Relaxed structures from a DFT study of an adlayer of NH2 on Sc/Si-terminated ScSi(010) (axes c < a < b)

They can include metastable forms and reference structures, such as a clean host or a free molecule. Learned potentials proposed many of the starting structures, and made any amorphous part.

A slab (H16N8Sc32Si32), relaxed in rev-vdW-DF2 with the first 32 atoms held:
88
Lattice="10.8048 0 0 -0.896 10.7675 0 0 0 25" pbc="T T F"
Sc 0.619 0.673 6
Sc 6.022 0.673 6
Sc 3.096 3.365 6
Sc 8.499 3.365 6
Sc 0.171 6.057 6
Sc 5.574 6.057 6
Sc 2.648 8.749 6
Sc 8.051 8.749 6
Si 3.321 0.673 6.562
Si 8.723 0.673 6.562
Si 0.395 3.365 6.562
Si 5.798 3.365 6.562
Si 2.873 6.057 6.562
Si 8.275 6.057 6.562
Si -0.053 8.749 6.562
Si 5.35 8.749 6.562
Si 4.559 2.019 8.182
Si 9.961 2.019 8.182
Si 1.634 4.711 8.182
Si 7.036 4.711 8.182
Si 4.111 7.403 8.182
Si 9.514 7.403 8.182
Si 1.186 10.095 8.182
Si 6.588 10.095 8.182
Sc 1.858 2.019 8.744
Sc 7.26 2.019 8.744
Sc 4.335 4.711 8.744
Sc 9.738 4.711 8.744
Sc 1.41 7.403 8.744
Sc 6.812 7.403 8.744
Sc 3.887 10.095 8.744
Sc 9.289 10.095 8.744
Sc 4.529 1.986 10.946
Sc 7.066 4.744 10.946
Sc 9.561 7.454 10.942
Sc 1.139 10.043 10.942
Sc 9.918 2.047 10.982
Sc 1.677 4.682 10.982
Sc 4.143 7.362 10.982
Sc 6.557 10.136 10.982
Si 1.444 7.371 11.403
Si 9.256 10.126 11.403
Si 1.829 1.975 11.469
Si 9.766 4.755 11.469
Si 6.854 7.435 11.469
Si 3.846 10.063 11.469
Si 7.218 2.058 11.6
Si 4.378 4.672 11.6
Si 0.497 0.669 13.012
Si 0.294 6.061 13.011
Si 2.655 8.626 13.011
Si 8.045 8.871 13.011
Si 5.86 0.628 13.071
Si 3.065 3.2 13.071
Si 8.531 3.53 13.071
Si 5.736 6.103 13.071
Sc 3.114 0.449 13.778
Sc 8.481 6.281 13.778
Sc -0.052 8.749 13.942
Sc 0.395 3.365 14.011
Sc 5.798 3.365 13.954
Sc 5.35 8.749 14.011
Sc 8.504 0.874 14.297
Sc 3.091 5.856 14.297
N 7.024 2.237 15.399
N 4.572 4.494 15.398
N 9.531 7.421 15.383
N 1.17 10.076 15.384
N 10.089 2.022 15.493
N 1.507 4.707 15.493
N 4.103 7.529 15.493
N 6.595 9.968 15.493
H -0.037 1.4 15.949
H 0.828 5.329 15.95
H 3.427 8.155 15.95
H 7.271 9.343 15.95
H 6.424 1.672 16.015
H 7.538 2.882 16.015
H 4.059 3.848 16.014
H 5.172 5.059 16.015
H 10.152 6.886 16.004
H 8.947 7.994 16.006
H 1.755 9.502 16.005
H 0.551 10.611 16.006
H 9.663 2.562 16.26
H 1.933 4.167 16.259
H 4.676 7.15 16.26
H 6.021 10.347 16.259

A slab (H16N8Sc32Si32), relaxed in rev-vdW-DF2 with the first 32 atoms held:
88
Lattice="10.8048 0 0 -0.896 10.7675 0 0 0 25" pbc="T T F"
Sc 0.619 0.673 6
Sc 6.022 0.673 6
Sc 3.096 3.365 6
Sc 8.499 3.365 6
Sc 0.171 6.057 6
Sc 5.574 6.057 6
Sc 2.648 8.749 6
Sc 8.051 8.749 6
Si 3.321 0.673 6.562
Si 8.723 0.673 6.562
Si 0.395 3.365 6.562
Si 5.798 3.365 6.562
Si 2.873 6.057 6.562
Si 8.275 6.057 6.562
Si -0.053 8.749 6.562
Si 5.35 8.749 6.562
Si 4.559 2.019 8.182
Si 9.961 2.019 8.182
Si 1.634 4.711 8.182
Si 7.036 4.711 8.182
Si 4.111 7.403 8.182
Si 9.514 7.403 8.182
Si 1.186 10.095 8.182
Si 6.588 10.095 8.182
Sc 1.858 2.019 8.744
Sc 7.26 2.019 8.744
Sc 4.335 4.711 8.744
Sc 9.738 4.711 8.744
Sc 1.41 7.403 8.744
Sc 6.812 7.403 8.744
Sc 3.887 10.095 8.744
Sc 9.289 10.095 8.744
Sc 6.605 10.139 10.946
Sc 4.539 2.021 10.972
Sc 9.931 2.01 10.963
Sc 1.605 4.679 10.962
Sc 7.008 4.734 10.983
Sc 4.122 7.404 10.965
Sc 9.542 7.402 10.958
Sc 1.207 10.052 10.987
Si 1.826 1.976 11.418
Si 7.238 2.046 11.431
Si 9.312 10.094 11.437
Si 9.704 4.698 11.477
Si 1.445 7.375 11.527
Si 6.827 7.432 11.45
Si 3.895 10.083 11.542
Si 4.315 4.728 11.585
Si 0.629 0.641 13.014
Si 6.014 0.783 13.031
Si 3.01 3.254 12.997
Si 8.409 3.381 13.025
Si 0.137 6.028 13.019
Si 8.104 8.768 12.989
Si 5.597 6.203 13.061
Si 2.736 8.643 13.158
Sc 5.52 8.952 13.795
Sc 3.314 0.613 14.015
Sc 8.73 0.678 13.96
Sc 0.277 3.285 13.952
Sc 2.746 5.716 14.049
Sc 8.272 6.088 14.003
Sc -0.03 8.731 14.005
Sc 5.608 3.58 14.317
N 9.924 1.931 15.404
N 1.32 4.589 15.432
N 9.502 7.445 15.411
N 1.176 10.063 15.424
N 6.595 10.08 15.383
N 4.504 1.917 15.486
N 7.242 4.699 15.496
N 4.266 5.027 15.482
H 4.879 5.783 15.807
H 7.967 4.076 15.873
H 0.635 5.189 15.908
H 5.156 1.319 16.012
H 10.565 1.37 15.981
H 8.895 8.024 16.006
H 1.784 9.499 16.034
H 7.219 9.537 15.993
H 6.022 10.656 16.014
H 9.349 2.455 16.079
H 10.081 6.909 16.072
H 0.578 10.608 16.061
H 3.888 2.327 16.204
H 1.794 4.064 16.18
H 3.879 4.586 16.328
H 6.849 5.182 16.317

A slab (H16N8Sc32Si32), relaxed in rev-vdW-DF2 with the first 32 atoms held:
88
Lattice="10.8048 0 0 -0.896 10.7675 0 0 0 25" pbc="T T F"
Sc 0.619 0.673 6
Sc 6.022 0.673 6
Sc 3.096 3.365 6
Sc 8.499 3.365 6
Sc 0.171 6.057 6
Sc 5.574 6.057 6
Sc 2.648 8.749 6
Sc 8.051 8.749 6
Si 3.321 0.673 6.562
Si 8.723 0.673 6.562
Si 0.395 3.365 6.562
Si 5.798 3.365 6.562
Si 2.873 6.057 6.562
Si 8.275 6.057 6.562
Si -0.053 8.749 6.562
Si 5.35 8.749 6.562
Si 4.559 2.019 8.182
Si 9.961 2.019 8.182
Si 1.634 4.711 8.182
Si 7.036 4.711 8.182
Si 4.111 7.403 8.182
Si 9.514 7.403 8.182
Si 1.186 10.095 8.182
Si 6.588 10.095 8.182
Sc 1.858 2.019 8.744
Sc 7.26 2.019 8.744
Sc 4.335 4.711 8.744
Sc 9.738 4.711 8.744
Sc 1.41 7.403 8.744
Sc 6.812 7.403 8.744
Sc 3.887 10.095 8.744
Sc 9.289 10.095 8.744
Sc 4.493 2.018 10.97
Sc 9.895 2.018 10.97
Sc 1.634 4.711 10.96
Sc 7.036 4.711 10.96
Sc 4.178 7.404 10.97
Sc 9.58 7.404 10.97
Sc 1.186 10.095 10.951
Sc 6.588 10.095 10.951
Si 1.799 2.021 11.433
Si 7.201 2.021 11.432
Si 1.469 7.401 11.432
Si 6.872 7.401 11.432
Si 3.887 10.095 11.444
Si 9.29 10.095 11.444
Si 4.335 4.711 11.644
Si 9.737 4.711 11.644
Si 0.571 0.685 12.993
Si 5.973 0.685 12.993
Si 2.697 8.737 12.993
Si 8.099 8.737 12.993
Si 2.855 3.33 13.094
Si 8.257 3.33 13.093
Si 0.413 6.092 13.093
Si 5.816 6.093 13.093
Sc 3.258 0.613 13.952
Sc 8.66 0.612 13.952
Sc 0.01 8.809 13.952
Sc 5.412 8.81 13.952
Sc 0.003 3.271 14.062
Sc 5.405 3.271 14.062
Sc 3.266 6.152 14.062
Sc 8.668 6.152 14.062
N 4.518 1.724 15.446
N 9.92 1.724 15.446
N 4.338 4.713 15.419
N 9.738 4.712 15.418
N 4.151 7.7 15.446
N 9.554 7.699 15.447
N 1.186 10.095 15.403
N 6.588 10.095 15.403
H 5.176 1.052 15.855
H 10.578 1.051 15.856
H 3.493 8.375 15.852
H 8.896 8.373 15.854
H 3.703 4.193 16.039
H 9.102 4.191 16.037
H -0.432 5.232 16.038
H 4.974 5.235 16.037
H 1.774 9.535 16.034
H 7.177 9.534 16.033
H 0.595 10.657 16.03
H 5.997 10.655 16.031
H 3.98 2.105 16.237
H 9.382 2.105 16.237
H 4.688 7.321 16.238
H 10.091 7.319 16.238

A slab (H20N10Sc32Si32), relaxed in rev-vdW-DF2 with the first 32 atoms held:
94
Lattice="10.8048 0 0 -0.896 10.7675 0 0 0 25" pbc="T T F"
Sc 0.619 0.673 6
Sc 6.022 0.673 6
Sc 3.096 3.365 6
Sc 8.499 3.365 6
Sc 0.171 6.057 6
Sc 5.574 6.057 6
Sc 2.648 8.749 6
Sc 8.051 8.749 6
Si 3.321 0.673 6.562
Si 8.723 0.673 6.562
Si 0.395 3.365 6.562
Si 5.798 3.365 6.562
Si 2.873 6.057 6.562
Si 8.275 6.057 6.562
Si -0.053 8.749 6.562
Si 5.35 8.749 6.562
Si 4.559 2.019 8.182
Si 9.961 2.019 8.182
Si 1.634 4.711 8.182
Si 7.036 4.711 8.182
Si 4.111 7.403 8.182
Si 9.514 7.403 8.182
Si 1.186 10.095 8.182
Si 6.588 10.095 8.182
Sc 1.858 2.019 8.744
Sc 7.26 2.019 8.744
Sc 4.335 4.711 8.744
Sc 9.738 4.711 8.744
Sc 1.41 7.403 8.744
Sc 6.812 7.403 8.744
Sc 3.887 10.095 8.744
Sc 9.289 10.095 8.744
Sc 1.161 10.085 10.948
Sc 4.512 1.992 10.977
Sc 9.915 2.047 10.977
Sc 1.666 4.71 10.985
Sc 7.049 4.718 10.968
Sc 4.153 7.354 10.985
Sc 9.555 7.445 10.953
Sc 6.574 10.108 10.963
Si 1.812 2.003 11.428
Si 1.447 7.407 11.386
Si 3.858 10.044 11.434
Si 9.277 10.13 11.444
Si 7.211 2.024 11.513
Si 6.856 7.415 11.464
Si 4.377 4.678 11.638
Si 9.753 4.744 11.553
Si 5.925 0.584 12.981
Si 0.515 0.75 13.015
Si 2.956 3.284 13.033
Si 8.408 3.416 13.017
Si 0.331 6.133 13.008
Si 2.675 8.656 13.002
Si 8.048 8.832 13.004
Si 5.788 6.075 13.09
Sc 3.2 0.54 13.92
Sc -0.032 8.829 13.92
Sc 8.603 6.224 14.017
Sc 5.36 8.725 13.998
Sc 8.497 0.827 14.335
Sc 5.522 3.043 14.302
Sc 0.157 3.564 14.345
Sc 3.133 5.905 14.335
N 9.563 7.724 15.417
N 1.156 10.017 15.388
N 4.162 1.694 15.509
N 4.685 4.687 15.495
N 9.427 4.809 15.492
N 4.073 7.607 15.509
N 6.569 9.914 15.504
N 10.121 1.851 15.587
N 7.099 2.118 15.554
N 1.643 4.767 15.608
H 0.056 1.171 15.794
H 8.715 4.155 15.825
H 5.434 5.336 15.765
H 3.402 8.286 15.888
H 8.962 8.415 15.88
H 3.44 2.201 16.037
H 7.202 9.245 15.96
H 1.76 9.427 15.974
H 7.648 2.82 16.061
H 0.594 10.555 16.061
H 4.624 1.083 16.195
H 1.101 5.41 16.201
H 10.137 7.317 16.169
H 6.644 1.572 16.297
H 2.149 4.167 16.273
H 9.809 5.253 16.338
H 4.597 7.259 16.324
H 5.984 10.277 16.27
H 4.29 4.324 16.372
H 9.768 2.169 16.501

A slab (H20N10Sc32Si32), relaxed in rev-vdW-DF2 with the first 32 atoms held:
94
Lattice="10.8048 0 0 -0.896 10.7675 0 0 0 25" pbc="T T F"
Sc 0.619 0.673 6
Sc 6.022 0.673 6
Sc 3.096 3.365 6
Sc 8.499 3.365 6
Sc 0.171 6.057 6
Sc 5.574 6.057 6
Sc 2.648 8.749 6
Sc 8.051 8.749 6
Si 3.321 0.673 6.562
Si 8.723 0.673 6.562
Si 0.395 3.365 6.562
Si 5.798 3.365 6.562
Si 2.873 6.057 6.562
Si 8.275 6.057 6.562
Si -0.053 8.749 6.562
Si 5.35 8.749 6.562
Si 4.559 2.019 8.182
Si 9.961 2.019 8.182
Si 1.634 4.711 8.182
Si 7.036 4.711 8.182
Si 4.111 7.403 8.182
Si 9.514 7.403 8.182
Si 1.186 10.095 8.182
Si 6.588 10.095 8.182
Sc 1.858 2.019 8.744
Sc 7.26 2.019 8.744
Sc 4.335 4.711 8.744
Sc 9.738 4.711 8.744
Sc 1.41 7.403 8.744
Sc 6.812 7.403 8.744
Sc 3.887 10.095 8.744
Sc 9.289 10.095 8.744
Sc 1.21 10.122 10.948
Sc 4.53 1.987 10.965
Sc 9.935 2.058 10.976
Sc 1.608 4.718 10.973
Sc 7.026 4.699 10.982
Sc 4.152 7.379 10.975
Sc 9.536 7.427 10.972
Sc 6.598 10.069 10.973
Si 1.837 2.034 11.438
Si 1.449 7.431 11.432
Si 3.905 10.074 11.437
Si 9.315 10.136 11.432
Si 7.233 1.994 11.472
Si 4.313 4.681 11.472
Si 9.708 4.732 11.581
Si 6.835 7.375 11.58
Si 6.022 0.599 13.026
Si 0.586 0.753 13.005
Si 8.354 3.347 13.05
Si 3.023 3.359 13.026
Si 5.567 5.911 13.049
Si 0.252 6.154 12.991
Si 2.73 8.723 13.005
Si 8.141 8.836 12.99
Sc 3.275 0.624 13.939
Sc 0.054 8.865 13.928
Sc 8.704 0.684 14.019
Sc 2.886 6.039 14.02
Sc 5.635 3.187 14.172
Sc 0.179 3.52 14.324
Sc 8.539 6.345 14.284
Sc 5.522 8.549 14.321
N 4.339 1.775 15.441
N 1.216 10.132 15.382
N 10.003 1.819 15.498
N 1.74 4.714 15.495
N 9.478 4.745 15.469
N 6.865 7.146 15.467
N 3.904 7.434 15.496
N 9.823 7.743 15.503
N 6.584 10.2 15.494
H 8.744 4.088 15.767
H 6.268 6.36 15.758
H 10.674 1.153 15.9
H 3.184 8.053 15.889
H 6.839 0.086 15.963
N 6.242 3.847 16.034
H 2.447 4.128 15.96
H 1.83 9.602 16.015
H 0.635 10.705 16.008
H 4.932 1.208 16.061
H 3.729 2.315 16.069
H -0.306 7.271 16.117
H 9.295 8.38 16.114
H 9.459 2.177 16.296
H 9.895 5.123 16.33
H 1.312 5.264 16.254
H 4.299 6.926 16.301
H 7.205 7.586 16.333
H 7.169 9.815 16.25
H 6.896 4.565 16.351
H 5.858 3.414 16.878

A slab (H20N10Sc32Si32), relaxed in rev-vdW-DF2 with the first 32 atoms held:
94
Lattice="10.8048 0 0 -0.896 10.7675 0 0 0 25" pbc="T T F"
Sc 0.619 0.673 6
Sc 6.022 0.673 6
Sc 3.096 3.365 6
Sc 8.499 3.365 6
Sc 0.171 6.057 6
Sc 5.574 6.057 6
Sc 2.648 8.749 6
Sc 8.051 8.749 6
Si 3.321 0.673 6.562
Si 8.723 0.673 6.562
Si 0.395 3.365 6.562
Si 5.798 3.365 6.562
Si 2.873 6.057 6.562
Si 8.275 6.057 6.562
Si -0.053 8.749 6.562
Si 5.35 8.749 6.562
Si 4.559 2.019 8.182
Si 9.961 2.019 8.182
Si 1.634 4.711 8.182
Si 7.036 4.711 8.182
Si 4.111 7.403 8.182
Si 9.514 7.403 8.182
Si 1.186 10.095 8.182
Si 6.588 10.095 8.182
Sc 1.858 2.019 8.744
Sc 7.26 2.019 8.744
Sc 4.335 4.711 8.744
Sc 9.738 4.711 8.744
Sc 1.41 7.403 8.744
Sc 6.812 7.403 8.744
Sc 3.887 10.095 8.744
Sc 9.289 10.095 8.744
Sc 4.57 2.038 10.95
Sc 9.942 1.999 10.988
Sc 1.605 4.731 10.983
Sc 6.996 4.691 10.955
Sc 4.1 7.404 10.972
Sc 9.543 7.4 10.972
Sc 1.211 10.087 10.972
Sc 6.632 10.108 10.965
Si 1.858 2.021 11.396
Si 7.258 2.032 11.449
Si 6.816 7.4 11.427
Si 3.926 10.115 11.446
Si 4.316 4.722 11.516
Si 9.695 4.686 11.524
Si 9.321 10.079 11.54
Si 1.408 7.406 11.551
Si 0.704 0.734 12.99
Si 6.09 0.667 13.005
Si 2.984 3.351 12.977
Si 5.595 6.127 13.005
Si 8.053 8.652 13.006
Si 2.755 8.788 12.99
Si 8.398 3.327 13.116
Si 0.124 6.017 13.06
Sc 8.249 6.031 13.831
Sc 3.408 0.71 13.899
Sc 0.336 3.348 14.023
Sc 5.494 3.344 14.025
Sc 5.394 8.773 13.998
Sc 8.913 0.46 14.337
Sc 0.257 8.96 14.303
Sc 2.892 6.069 14.642
N 4.62 1.855 15.419
N 9.37 9.781 15.45
N 9.919 2.105 15.519
N 4.595 4.79 15.464
N 1.224 7.373 15.528
N 6.449 10.118 15.512
N 1.465 10.412 15.511
N 1.584 4.408 15.571
N 4.206 7.695 15.574
H 5.384 5.387 15.746
H 8.828 8.957 15.743
H 0.435 6.773 15.806
H 5.275 1.208 15.868
N 8.2 6.125 15.876
H 1.786 0.305 16.049
H 9.226 2.731 15.95
H 2.165 3.686 16.018
H 3.652 8.423 16.044
H 5.735 10.705 15.957
H 4.051 2.236 16.187
H 2.12 10.006 16.192
H 10.491 1.752 16.3
H 4.287 4.314 16.323
H 1.002 4.787 16.331
H 4.807 7.303 16.311
H 6.883 9.599 16.288
H 9.721 10.213 16.316
H 1.569 7.799 16.399
H 8.705 5.5 16.512
H 7.646 6.751 16.466

A slab (H20N10Sc32Si32), relaxed in rev-vdW-DF2 with the first 32 atoms held:
94
Lattice="10.8048 0 0 -0.896 10.7675 0 0 0 25" pbc="T T F"
Sc 0.619 0.673 6
Sc 6.022 0.673 6
Sc 3.096 3.365 6
Sc 8.499 3.365 6
Sc 0.171 6.057 6
Sc 5.574 6.057 6
Sc 2.648 8.749 6
Sc 8.051 8.749 6
Si 3.321 0.673 6.562
Si 8.723 0.673 6.562
Si 0.395 3.365 6.562
Si 5.798 3.365 6.562
Si 2.873 6.057 6.562
Si 8.275 6.057 6.562
Si -0.053 8.749 6.562
Si 5.35 8.749 6.562
Si 4.559 2.019 8.182
Si 9.961 2.019 8.182
Si 1.634 4.711 8.182
Si 7.036 4.711 8.182
Si 4.111 7.403 8.182
Si 9.514 7.403 8.182
Si 1.186 10.095 8.182
Si 6.588 10.095 8.182
Sc 1.858 2.019 8.744
Sc 7.26 2.019 8.744
Sc 4.335 4.711 8.744
Sc 9.738 4.711 8.744
Sc 1.41 7.403 8.744
Sc 6.812 7.403 8.744
Sc 3.887 10.095 8.744
Sc 9.289 10.095 8.744
Sc 4.571 2.032 10.933
Sc 7.027 4.701 10.943
Sc 1.162 10.069 10.949
Sc 9.939 2.012 10.974
Sc 1.648 4.725 10.988
Sc 4.106 7.38 10.974
Sc 9.543 7.434 10.974
Sc 6.601 10.109 10.988
Si 1.868 2.019 11.428
Si 9.739 4.725 11.449
Si 6.826 7.405 11.449
Si 3.886 10.104 11.428
Si 7.242 2.029 11.538
Si 4.347 4.694 11.538
Si 1.409 7.396 11.517
Si 9.283 10.093 11.517
Si 5.959 0.622 13.039
Si 0.618 0.748 12.976
Si 3.052 3.298 13.039
Si 8.547 3.415 13.021
Si 0.14 6.023 13.038
Si 5.62 6.109 13.021
Si 8.021 8.715 13.038
Si 2.724 8.754 12.976
Sc 3.259 0.606 13.699
Sc 8.28 6.062 13.813
Sc 0.388 3.36 14.005
Sc 5.803 3.369 13.954
Sc 5.346 8.74 14.006
Sc 0.174 8.994 14.265
Sc 8.672 0.663 14.605
Sc 2.867 6.005 14.605
N 7.077 2.232 15.369
N 4.564 4.548 15.368
N 1.2 7.416 15.458
N 9.321 9.886 15.459
N 1.541 10.483 15.475
N 10.094 2.133 15.571
N 1.546 4.46 15.599
N 4.213 7.546 15.572
N 6.347 9.985 15.599
H 0.419 6.822 15.77
H 8.793 9.059 15.77
H 7.554 2.964 15.917
H 5.255 5.084 15.912
N 8.244 6.027 15.865
H 6.476 1.736 16.042
H 4.12 3.909 16.043
H 1.876 0.318 16.086
H 2.065 3.74 16.117
H 2.187 9.974 16.089
H 5.587 10.443 16.117
H -0.002 1.68 16.163
H 9.604 2.78 16.204
H 4.896 7.112 16.208
H 3.699 8.214 16.16
H 0.913 4.88 16.293
H 1.577 7.84 16.317
H 6.818 9.389 16.292
H 9.713 10.295 16.318
H 8.845 5.471 16.48
H 7.635 6.577 16.477

A slab (H24N12Sc32Si32), relaxed in rev-vdW-DF2 with the first 32 atoms held:
100
Lattice="10.8048 0 0 -0.896 10.7675 0 0 0 25" pbc="T T F"
Sc 0.619 0.673 6
Sc 6.022 0.673 6
Sc 3.096 3.365 6
Sc 8.499 3.365 6
Sc 0.171 6.057 6
Sc 5.574 6.057 6
Sc 2.648 8.749 6
Sc 8.051 8.749 6
Si 3.321 0.673 6.562
Si 8.723 0.673 6.562
Si 0.395 3.365 6.562
Si 5.798 3.365 6.562
Si 2.873 6.057 6.562
Si 8.275 6.057 6.562
Si -0.053 8.749 6.562
Si 5.35 8.749 6.562
Si 4.559 2.019 8.182
Si 9.961 2.019 8.182
Si 1.634 4.711 8.182
Si 7.036 4.711 8.182
Si 4.111 7.403 8.182
Si 9.514 7.403 8.182
Si 1.186 10.095 8.182
Si 6.588 10.095 8.182
Sc 1.858 2.019 8.744
Sc 7.26 2.019 8.744
Sc 4.335 4.711 8.744
Sc 9.738 4.711 8.744
Sc 1.41 7.403 8.744
Sc 6.812 7.403 8.744
Sc 3.887 10.095 8.744
Sc 9.289 10.095 8.744
Sc 6.998 4.671 10.948
Sc 9.551 7.445 10.949
Sc 4.544 2.004 10.976
Sc 9.929 2.033 10.989
Sc 1.617 4.742 10.989
Sc 4.127 7.372 10.989
Sc 1.2 10.111 10.976
Sc 6.62 10.082 10.989
Si 1.839 2.037 11.398
Si 3.906 10.079 11.399
Si 7.225 1.995 11.503
Si 4.313 4.674 11.503
Si 9.703 4.743 11.496
Si 1.432 7.441 11.503
Si 6.847 7.372 11.496
Si 9.325 10.121 11.503
Si 6.024 0.527 13.002
Si 0.617 0.822 13.002
Si 2.949 3.356 13.002
Si 8.435 3.373 12.988
Si 5.585 5.995 12.988
Si 0.159 6.121 12.989
Si 8.114 8.743 12.989
Si 2.795 8.759 13.002
Sc 3.321 0.674 13.878
Sc 8.273 6.059 13.934
Sc 5.582 3.132 14.251
Sc 0.132 3.608 14.325
Sc 5.61 8.51 14.324
Sc 0.163 8.985 14.251
Sc 8.723 0.675 14.633
Sc 2.871 6.057 14.632
N 4.338 1.779 15.49
N 7.24 2.268 15.467
N 4.582 4.712 15.467
N 9.451 4.976 15.464
N 7.097 7.142 15.464
N 1.162 7.404 15.467
N 9.31 9.85 15.468
N 1.408 10.337 15.49
N 10.179 2.023 15.706
H 7.873 3.031 15.715
N 1.649 4.495 15.707
H 5.29 5.407 15.716
H 0.453 6.711 15.716
N 4.095 7.62 15.706
H 8.677 9.086 15.715
N 6.372 10.095 15.706
H 0.186 1.473 16.005
H 2.264 3.732 16.005
H 3.478 8.381 16.006
H 5.561 10.646 16.004
H 1.805 0.227 16.101
H 4.838 1.122 16.101
H 3.642 2.223 16.102
H 8.828 4.457 16.099
H 9.916 5.639 16.1
H 6.631 6.48 16.1
H 7.719 7.662 16.099
H 2.104 9.893 16.1
H 6.858 1.928 16.36
H 4.277 4.302 16.361
H 1.47 7.813 16.36
H 9.694 10.188 16.361
H 9.805 2.443 16.567
H 1.2 4.833 16.568
H 4.545 7.281 16.566
H 6.746 9.675 16.566

A slab (H24N12Sc32Si32), relaxed in rev-vdW-DF2 with the first 32 atoms held:
100
Lattice="10.8048 0 0 -0.896 10.7675 0 0 0 25" pbc="T T F"
Sc 0.619 0.673 6
Sc 6.022 0.673 6
Sc 3.096 3.365 6
Sc 8.499 3.365 6
Sc 0.171 6.057 6
Sc 5.574 6.057 6
Sc 2.648 8.749 6
Sc 8.051 8.749 6
Si 3.321 0.673 6.562
Si 8.723 0.673 6.562
Si 0.395 3.365 6.562
Si 5.798 3.365 6.562
Si 2.873 6.057 6.562
Si 8.275 6.057 6.562
Si -0.053 8.749 6.562
Si 5.35 8.749 6.562
Si 4.559 2.019 8.182
Si 9.961 2.019 8.182
Si 1.634 4.711 8.182
Si 7.036 4.711 8.182
Si 4.111 7.403 8.182
Si 9.514 7.403 8.182
Si 1.186 10.095 8.182
Si 6.588 10.095 8.182
Sc 1.858 2.019 8.744
Sc 7.26 2.019 8.744
Sc 4.335 4.711 8.744
Sc 9.738 4.711 8.744
Sc 1.41 7.403 8.744
Sc 6.812 7.403 8.744
Sc 3.887 10.095 8.744
Sc 9.289 10.095 8.744
Sc 4.559 2.024 10.97
Sc 9.943 2.02 11.001
Sc 1.633 4.73 11.001
Sc 7.014 4.689 10.976
Sc 4.114 7.376 10.973
Sc 9.534 7.428 10.976
Sc 1.182 10.096 10.97
Sc 6.616 10.095 10.973
Si 1.853 2.024 11.407
Si 6.826 7.391 11.43
Si 3.895 10.088 11.407
Si 7.243 2.011 11.473
Si 4.335 4.698 11.548
Si 9.718 4.73 11.52
Si 1.417 7.422 11.473
Si 9.304 10.097 11.548
Si 6.011 0.587 12.968
Si 0.646 0.778 13.003
Si 2.995 3.331 13.003
Si 8.446 3.342 13.008
Si 0.19 6.113 13.008
Si 5.64 6.084 13.007
Si 8.031 8.681 13.007
Si 2.735 8.768 12.968
Sc 3.34 0.657 13.888
Sc 5.369 8.733 13.986
Sc 8.302 6.033 14.063
Sc 5.631 3.12 14.286
Sc 0.246 3.504 14.294
Sc 0.179 8.936 14.287
Sc 8.732 0.584 14.623
Sc 2.964 6.056 14.623
N 9.625 4.817 15.399
N 4.366 1.767 15.501
N 7.271 2.167 15.485
N 4.716 4.761 15.454
N 1.266 7.382 15.486
N 9.273 9.713 15.455
N 1.423 10.311 15.501
N 4.207 7.652 15.582
N 6.35 9.981 15.582
N 10.245 1.91 15.666
N 1.768 4.439 15.666
H 5.517 5.372 15.682
H 8.73 8.863 15.682
H 7.886 2.932 15.777
H 0.555 6.707 15.782
N 7.576 6.699 15.898
H 0.227 1.32 15.953
H 2.421 3.704 15.952
H 8.999 4.298 16.029
H 10.092 5.485 16.027
H 1.826 0.197 16.122
H 4.875 1.109 16.104
H 3.675 2.204 16.122
H 6.842 7.374 16.123
H 3.657 8.372 16.064
H 2.12 9.859 16.104
H 5.587 10.471 16.064
H 4.807 7.241 16.308
H 6.808 9.417 16.308
H 6.871 1.799 16.359
H 4.405 4.37 16.355
H 1.602 7.813 16.358
H 9.637 10.055 16.355
H 9.892 2.331 16.535
H 1.319 4.755 16.536
H 7.943 6.364 16.794
